Relaxed crystal structures

Ca7Si3O (Cmcm), relaxed in r2SCAN:
{"group": "Cmcm", "cell": {"a": 14.267, "b": 8.611, "c": 9.294}, "sites": [["Si", "4a", 0, 0, 0], ["Si", "8g", 0.2018, 0.3705, 0.25], ["O", "4b", 0, 0.5, 0], ["Ca", "4c", 0, 0.4078, 0.25], ["Ca", "8g", 0.1316, 0.0502, 0.25], ["Ca", "16h", 0.1306, 0.3159, 0.5533]]}

K3Ba4Sb3O (Cmcm), relaxed in r2SCAN:
{"group": "Cmcm", "cell": {"a": 16.605, "b": 9.389, "c": 10.834}, "sites": [["Sb", "4a", 0, 0, 0], ["Sb", "8g", 0.2014, 0.394, 0.25], ["O", "4b", 0, 0.5, 0], ["K", "4c", 0, 0.3933, 0.25], ["K", "8g", 0.1232, 0.0552, 0.25], ["Ba", "16h", 0.1237, 0.3126, 0.5451]]}

K2Ba5Sb3As (Cmcm), relaxed in r2SCAN:
{"group": "Cmcm", "cell": {"a": 17.301, "b": 9.835, "c": 11.019}, "sites": [["Sb", "4a", 0, 0, 0], ["Sb", "8g", 0.2055, 0.3678, 0.25], ["As", "4b", 0, 0.5, 0], ["Ba", "4c", 0, 0.3437, 0.25], ["K", "8g", 0.1269, 0.0397, 0.25], ["Ba", "16h", 0.138, 0.2961, 0.5534]]}

La3RhO7 (Cmcm), relaxed in r2SCAN:
{"group": "Cmcm", "cell": {"a": 11.258, "b": 7.385, "c": 7.602}, "sites": [["La", "4a", 0, 0, 0], ["La", "8g", 0.2175, 0.3219, 0.25], ["Rh", "4b", 0, 0.5, 0], ["O", "4c", 0, 0.4095, 0.25], ["O", "8g", 0.13, 0.0328, 0.25], ["O", "16h", 0.1247, 0.3202, 0.544]]}

Sm3RhO7 (Cmcm), relaxed in r2SCAN:
{"group": "Cmcm", "cell": {"a": 10.778, "b": 7.292, "c": 7.435}, "sites": [["Sm", "4a", 0, 0, 0], ["Sm", "8g", 0.2197, 0.3074, 0.25], ["Rh", "4b", 0, 0.5, 0], ["O", "4c", 0, 0.4053, 0.25], ["O", "8g", 0.1316, 0.0255, 0.25], ["O", "16h", 0.1273, 0.3144, 0.5414]]}

La3MnO7 (Cmcm), relaxed in r2SCAN:
{"group": "Cmcm", "cell": {"a": 11.276, "b": 7.256, "c": 7.458}, "sites": [["La", "4a", 0, 0, 0], ["La", "8g", 0.2116, 0.3375, 0.25], ["Mn", "4b", 0, 0.5, 0], ["O", "4c", 0, 0.4208, 0.25], ["O", "8g", 0.1309, 0.0394, 0.25], ["O", "16h", 0.1201, 0.3255, 0.5466]]}

Ac3RhO7 (Cmcm), relaxed in r2SCAN:
{"group": "Cmcm", "cell": {"a": 11.719, "b": 7.534, "c": 7.777}, "sites": [["Ac", "4a", 0, 0, 0], ["Ac", "8g", 0.2138, 0.333, 0.25], ["Rh", "4b", 0, 0.5, 0], ["O", "4c", 0, 0.4139, 0.25], ["O", "8g", 0.1299, 0.0387, 0.25], ["O", "16h", 0.1216, 0.325, 0.5454]]}

YAc2RhO7 (Cmcm), relaxed in r2SCAN:
{"group": "Cmcm", "cell": {"a": 11.493, "b": 7.428, "c": 7.463}, "sites": [["Y", "4a", 0, 0, 0], ["Ac", "8g", 0.2187, 0.329, 0.25], ["Rh", "4b", 0, 0.5, 0], ["O", "4c", 0, 0.4122, 0.25], ["O", "8g", 0.1181, 0.035, 0.25], ["O", "16h", 0.1212, 0.3197, 0.5499]]}

La2AcRhO7 (Cmcm), relaxed in r2SCAN:
{"group": "Cmcm", "cell": {"a": 11.376, "b": 7.425, "c": 7.714}, "sites": [["Ac", "4a", 0, 0, 0], ["La", "8g", 0.2154, 0.3245, 0.25], ["Rh", "4b", 0, 0.5, 0], ["O", "4c", 0, 0.4114, 0.25], ["O", "8g", 0.1357, 0.0348, 0.25], ["O", "16h", 0.1242, 0.3212, 0.542]]}

PrAc2RhO7 (Cmcm), relaxed in r2SCAN:
{"group": "Cmcm", "cell": {"a": 11.601, "b": 7.461, "c": 7.647}, "sites": [["Pr", "4a", 0, 0, 0], ["Ac", "8g", 0.2161, 0.3294, 0.25], ["Rh", "4b", 0, 0.5, 0], ["O", "4c", 0, 0.4124, 0.25], ["O", "8g", 0.1249, 0.0359, 0.25], ["O", "16h", 0.1213, 0.3217, 0.547]]}
